Monoclinic CaZn3W4O16 from first principles

This crystal was derived from MgZn3W4O16 (P2; itself a constructed crystal) by replacing Mg by Ca.

Method
r2SCAN: meta-GGA DFT (our DFT code), gave the structure
HSE06: hybrid DFT (VASP), at the r2SCAN geometry
PBEsol: plane-wave DFT (our DFT code), relaxed for itself

Computing times, on virtual CPUs of a shared AMD EPYC server
Method | k-points | One run
r2SCAN (our DFT code) | 3×4×3 | 1.7 min on 1 CPU
PBEsol (our DFT code) | 3×4×3 | 65 s on 1 CPU
r2SCAN+D3(BJ)-ATM (our DFT code) | 3×4×3 | 56 s on 1 CPU
LMBJ (VASP) | 3×4×3 | not given
CAM-B3LYP (our DFT code) | 2×2×2 | 99 s on 1 CPU
HSE06 (VASP) | 2×2×2 | not given
One run is the wall time to compute the 24-atom cell from scratch, at fixed geometry with those k-points, plus any analysis of its bands, orbitals and charges, which differs between methods.

Spin-orbit coupling is left out of the properties listed below, though the crystal holds W.

Structure
data_CaZn3W4O16
_symmetry_space_group_name_H-M 'P2'
_symmetry_Int_Tables_number 3
_cell_length_a 6.833
_cell_length_b 5.775
_cell_length_c 6.973
_cell_angle_alpha 90
_cell_angle_beta 92.14
_cell_angle_gamma 90
loop_
_atom_site_label
_atom_site_fract_x
_atom_site_fract_y
_atom_site_fract_z
O1 0.0485 0.6991 0.2075
O2 0.0502 0.2412 0.2506
O3 0.2079 0.4431 0.5187
O4 0.204 0.9623 0.5498
O5 0.6866 0.9469 0.0635
O6 0.7044 0.4317 0.0079
O7 0.4468 0.2227 0.263
O8 0.4564 0.705 0.304
Ca1 0 0.0146 0
Zn1 0.5 0.0147 0.5
Zn2 0.7483 0.6411 0.2452
W1 0 0.1502 0.5
W2 0.5 0.1506 0
W3 0.2542 0.5136 0.2588

Properties
Band gap (eV): r2SCAN gives 3.52, HSE06 gives 4.60, PBEsol gives 3.07
Formation energy (eV/atom): r2SCAN gives −2.296, PBEsol gives −2.147
Volume per atom (Å³): r2SCAN gives 11.46, PBEsol gives 11.39
Mean static permittivity: r2SCAN gives 17.8, PBEsol gives 18.9

In r2SCAN the gap is indirect; the valence edge is mainly O p; the conduction edge is mainly W d. CAM-B3LYP typically makes a semiconductor's gap 2.5 eV too wide. The hybrid CAM-B3LYP in our DFT code disagrees on the band gap, giving 7.73 eV.

Stability
At 0 K, r2SCAN finds no imaginary vibration at the zone centre.